Relaxed structures: Fm-3m Li2O(111) on Fm-3m SrF2(111)

7 cells of Li2O(111) on 4 of SrF2(111), with [12-3] along [10-1]; the film is strained by −4.4% and −4.4% in the plane and +2.4% along its normal. The learned potential PET-MAD placed the film on the substrate, for up to three pairs of terminations. DFT then relaxed up to 6 Å on each side of the interface, with the rest of the substrate held and the rest of the film rigid, and the same atoms of each slab alone.

The interface (48 F, 98 Li, 49 O and 24 Sr atoms), relaxed in r2SCAN+rVV10:
219
Lattice="8.1655 0 0 -4.0827 7.0715 0 0 0 51.2" pbc="T T F"
F 0.004 0.002 6.734
F 4.087 0.002 6.734
F -2.037 3.538 6.734
F 2.046 3.538 6.734
Sr 2.043 1.178 7.549
Sr 6.126 1.178 7.549
Sr 0.002 4.714 7.549
Sr 4.085 4.714 7.549
F 0.004 2.357 8.388
F 4.087 2.357 8.388
F -2.038 5.893 8.388
F 2.045 5.893 8.388
F 2.043 1.18 10.026
F 6.125 1.18 10.026
F 0.001 4.716 10.026
F 4.084 4.716 10.026
Sr -0.002 2.357 10.865
Sr 4.081 2.357 10.865
Sr -2.044 5.893 10.865
Sr 2.039 5.893 10.865
F 0 0 11.702
F 4.083 0 11.702
F -2.041 3.536 11.702
F 2.041 3.536 11.702
F 0 2.357 13.369
F 4.083 2.357 13.369
F -2.041 5.893 13.369
F 2.041 5.893 13.369
Sr 0 0 14.202
Sr 4.083 0 14.202
Sr -2.041 3.536 14.202
Sr 2.041 3.536 14.202
F 2.041 1.179 15.035
F 6.124 1.179 15.035
F 0 4.714 15.035
F 4.083 4.714 15.035
F 0 0 16.702
F 4.083 0 16.702
F -2.041 3.536 16.702
F 2.041 3.536 16.702
Sr 2.041 1.179 17.535
Sr 6.124 1.179 17.535
Sr 0 4.714 17.535
Sr 4.083 4.714 17.535
F 0 2.357 18.369
F 4.083 2.357 18.369
F -2.041 5.893 18.369
F 2.041 5.893 18.369
F 2.041 1.179 20.036
F 6.124 1.179 20.036
F 0 4.714 20.036
F 4.083 4.714 20.036
Sr -0.001 2.36 20.868
Sr 4.083 2.356 20.868
Sr -2.046 5.893 20.868
Sr 2.039 5.894 20.861
F -0.002 0.006 21.702
F -2.042 3.537 21.711
F 2.041 3.535 21.704
F -0.008 7.069 21.703
F 4.093 2.371 23.346
F 2.036 5.899 23.33
F -0.023 2.367 23.354
F -2.057 5.876 23.352
Sr 8.137 0.032 24.179
Sr 6.112 3.536 24.191
Sr 2.068 3.55 24.18
Sr -0.019 7.038 24.181
F 2.049 1.179 24.906
F 6.048 1.159 24.978
F 0.038 4.674 24.957
F 4.068 4.79 24.978
Li 5.517 0.647 26.892
Li 0.603 4.581 26.862
Li 3.725 5.443 26.888
Li 0.2 1.557 27.117
Li 3.055 2.464 27.081
Li -1.645 6.646 27.074
Li 5.977 3.561 27.249
O 7.208 0.16 27.615
O 2.444 4.195 27.565
O 0.156 6.313 27.562
O 4.819 2.224 27.729
O -0.449 3.216 27.726
O -2.742 5.239 27.736
O 1.896 1.202 27.823
Li 1.903 5.909 28.2
Li 3.69 0.854 28.383
Li 6.579 1.828 28.4
Li 1.309 2.925 28.379
Li 4.181 3.904 28.384
Li -0.971 4.952 28.374
Li -3.361 6.894 28.394
Li 7.15 0.156 29.706
Li 1.902 1.205 29.722
Li 4.816 2.218 29.718
Li -0.434 3.225 29.715
Li 2.462 4.252 29.715
Li -2.754 5.239 29.716
Li 0.185 6.265 29.715
O 3.666 0.862 30.402
O 6.571 1.867 30.385
O 1.317 2.9 30.402
O 4.225 3.899 30.383
O -1.002 4.915 30.384
O 1.903 5.915 30.374
O -3.353 6.918 30.408
Li 5.409 0.531 31.074
Li 0.152 1.536 31.066
Li 3.066 2.551 31.069
Li 5.986 3.56 31.066
Li 0.733 4.573 31.076
Li 3.652 5.577 31.075
Li -1.593 6.593 31.068
Li 3.652 0.867 32.403
Li 6.569 1.877 32.403
Li 1.32 2.887 32.403
Li 4.236 3.897 32.403
Li -1.013 4.908 32.403
Li 1.903 5.918 32.403
Li -3.346 6.928 32.403
O 5.403 0.529 33.082
O 0.153 1.539 33.082
O 3.07 2.549 33.082
O 5.986 3.56 33.082
O 0.737 4.57 33.082
O 3.653 5.58 33.082
O -1.596 6.59 33.082
Li 7.152 0.193 33.764
Li 1.902 1.203 33.764
Li 4.819 2.213 33.764
Li -0.431 3.224 33.764
Li 2.486 4.234 33.764
Li -2.764 5.244 33.764
Li 0.153 6.254 33.764
Li 5.402 0.53 35.101
Li 0.153 1.54 35.101
Li 3.069 2.55 35.101
Li 5.986 3.561 35.101
Li 0.736 4.571 35.101
Li 3.652 5.581 35.101
Li -1.597 6.591 35.101
O 7.152 0.192 35.78
O 1.903 1.202 35.78
O 4.819 2.213 35.78
O -0.43 3.223 35.78
O 2.486 4.233 35.78
O -2.763 5.243 35.78
O 0.153 6.253 35.78
Li 3.652 0.866 36.462
Li 6.568 1.877 36.462
Li 1.319 2.887 36.462
Li 4.235 3.897 36.462
Li -1.014 4.907 36.462
Li 1.902 5.917 36.462
Li -3.347 6.928 36.462
Li 7.152 0.193 37.799
Li 1.903 1.204 37.799
Li 4.819 2.214 37.799
Li -0.43 3.224 37.799
Li 2.486 4.234 37.799
Li -2.763 5.244 37.799
Li 0.153 6.255 37.799
O 3.653 0.866 38.478
O 6.569 1.876 38.478
O 1.32 2.886 38.478
O 4.236 3.896 38.478
O -1.013 4.907 38.478
O 1.903 5.917 38.478
O -3.346 6.927 38.478
Li 5.402 0.53 39.16
Li 0.153 1.54 39.16
Li 3.069 2.55 39.16
Li 5.985 3.56 39.16
Li 0.736 4.57 39.16
Li 3.652 5.581 39.16
Li -1.597 6.591 39.16
Li 3.653 0.865 40.477
Li 6.569 1.875 40.477
Li 1.32 2.886 40.477
Li 4.236 3.896 40.477
Li -1.013 4.906 40.477
Li 1.903 5.916 40.477
Li -3.346 6.926 40.477
O 5.406 0.528 41.14
O 0.157 1.538 41.14
O 3.073 2.549 41.14
O 5.989 3.559 41.14
O 0.74 4.569 41.14
O 3.656 5.579 41.14
O -1.593 6.589 41.14
Li 7.152 0.191 41.823
Li 1.903 1.201 41.823
Li 4.819 2.211 41.823
Li -0.43 3.221 41.823
Li 2.486 4.232 41.823
Li -2.763 5.242 41.823
Li 0.153 6.252 41.823
Li 5.405 0.529 43.15
Li 0.155 1.539 43.15
Li 3.072 2.549 43.15
Li 5.988 3.56 43.15
Li 0.739 4.57 43.15
Li 3.655 5.58 43.15
Li -1.594 6.59 43.15
O 7.155 0.192 43.828
O 1.905 1.202 43.828
O 4.822 2.213 43.828
O -0.428 3.223 43.828
O 2.489 4.233 43.828
O -2.761 5.243 43.828
O 0.156 6.253 43.828
Li 3.653 0.865 44.492
Li 6.569 1.875 44.492
Li 1.32 2.885 44.492
Li 4.236 3.895 44.492
Li -1.013 4.905 44.492
Li 1.903 5.916 44.492
Li -3.346 6.926 44.492

The strained slab of Fm-3m Li2O(111) alone (98 Li and 49 O atoms), relaxed in r2SCAN+rVV10:
147
Lattice="8.1655 0 0 -4.0827 7.0715 0 0 0 30.72" pbc="T T F"
Li 5.396 0.534 6.614
Li 0.147 1.545 6.614
Li 3.063 2.555 6.614
Li 5.979 3.565 6.614
Li 0.73 4.575 6.614
Li 3.646 5.585 6.614
Li -1.603 6.596 6.614
O 7.146 0.198 7.276
O 1.897 1.208 7.276
O 4.813 2.218 7.276
O -0.436 3.228 7.276
O 2.48 4.239 7.276
O -2.769 5.249 7.276
O 0.147 6.259 7.276
Li 3.646 0.871 7.958
Li 6.563 1.882 7.958
Li 1.313 2.892 7.958
Li 4.23 3.902 7.958
Li -1.02 4.912 7.958
Li 1.897 5.922 7.958
Li -3.353 6.933 7.958
Li 7.146 0.198 9.294
Li 1.897 1.209 9.294
Li 4.813 2.219 9.294
Li -0.436 3.229 9.294
Li 2.48 4.239 9.294
Li -2.769 5.25 9.294
Li 0.147 6.26 9.294
O 3.646 0.872 9.973
O 6.563 1.882 9.973
O 1.313 2.892 9.973
O 4.23 3.903 9.973
O -1.02 4.913 9.973
O 1.897 5.923 9.973
O -3.353 6.933 9.973
Li 5.396 0.535 10.652
Li 0.147 1.546 10.652
Li 3.063 2.556 10.652
Li 5.979 3.566 10.652
Li 0.73 4.576 10.652
Li 3.646 5.586 10.652
Li -1.603 6.597 10.652
Li 3.646 0.873 11.98
Li 6.563 1.883 11.98
Li 1.313 2.894 11.98
Li 4.23 3.904 11.98
Li -1.02 4.914 11.98
Li 1.897 5.924 11.98
Li -3.353 6.934 11.98
O 5.396 0.535 12.659
O 0.147 1.546 12.659
O 3.063 2.556 12.659
O 5.98 3.566 12.659
O 0.73 4.576 12.659
O 3.647 5.586 12.659
O -1.603 6.597 12.659
Li 7.146 0.199 13.342
Li 1.896 1.21 13.342
Li 4.813 2.22 13.342
Li -0.437 3.23 13.342
Li 2.48 4.24 13.342
Li -2.77 5.25 13.342
Li 0.147 6.261 13.342
Li 5.396 0.536 14.678
Li 0.147 1.547 14.678
Li 3.063 2.557 14.678
Li 5.979 3.567 14.678
Li 0.73 4.577 14.678
Li 3.646 5.588 14.678
Li -1.603 6.598 14.678
O 7.146 0.199 15.358
O 1.897 1.209 15.358
O 4.813 2.219 15.358
O -0.436 3.229 15.358
O 2.48 4.239 15.358
O -2.769 5.25 15.358
O 0.147 6.26 15.358
Li 3.646 0.873 16.04
Li 6.562 1.883 16.04
Li 1.313 2.893 16.04
Li 4.229 3.903 16.04
Li -1.02 4.914 16.04
Li 1.896 5.924 16.04
Li -3.353 6.934 16.04
Li 7.146 0.2 17.376
Li 1.897 1.21 17.376
Li 4.813 2.22 17.376
Li -0.436 3.23 17.376
Li 2.48 4.241 17.376
Li -2.769 5.251 17.376
Li 0.147 6.261 17.376
O 3.647 0.872 18.055
O 6.563 1.882 18.055
O 1.314 2.893 18.055
O 4.23 3.903 18.055
O -1.019 4.913 18.055
O 1.897 5.923 18.055
O -3.352 6.933 18.055
Li 5.396 0.536 18.738
Li 0.147 1.546 18.738
Li 3.063 2.556 18.738
Li 5.979 3.567 18.738
Li 0.73 4.577 18.738
Li 3.646 5.587 18.738
Li -1.603 6.597 18.738
Li 3.647 0.872 20.054
Li 6.563 1.882 20.054
Li 1.314 2.892 20.054
Li 4.23 3.902 20.054
Li -1.019 4.912 20.054
Li 1.897 5.923 20.054
Li -3.352 6.933 20.054
O 5.4 0.534 20.718
O 0.151 1.545 20.718
O 3.067 2.555 20.718
O 5.983 3.565 20.718
O 0.734 4.575 20.718
O 3.65 5.585 20.718
O -1.599 6.596 20.718
Li 7.146 0.197 21.401
Li 1.897 1.208 21.401
Li 4.813 2.218 21.401
Li -0.436 3.228 21.401
Li 2.48 4.238 21.401
Li -2.769 5.248 21.401
Li 0.147 6.259 21.401
Li 5.399 0.535 22.728
Li 0.149 1.546 22.728
Li 3.066 2.556 22.728
Li 5.982 3.566 22.728
Li 0.733 4.576 22.728
Li 3.649 5.586 22.728
Li -1.6 6.597 22.728
O 7.149 0.199 23.406
O 1.899 1.209 23.406
O 4.816 2.219 23.406
O -0.434 3.229 23.406
O 2.483 4.239 23.406
O -2.767 5.25 23.406
O 0.15 6.26 23.406
Li 3.647 0.871 24.07
Li 6.563 1.881 24.07
Li 1.314 2.892 24.07
Li 4.23 3.902 24.07
Li -1.019 4.912 24.07
Li 1.897 5.922 24.07
Li -3.352 6.932 24.07
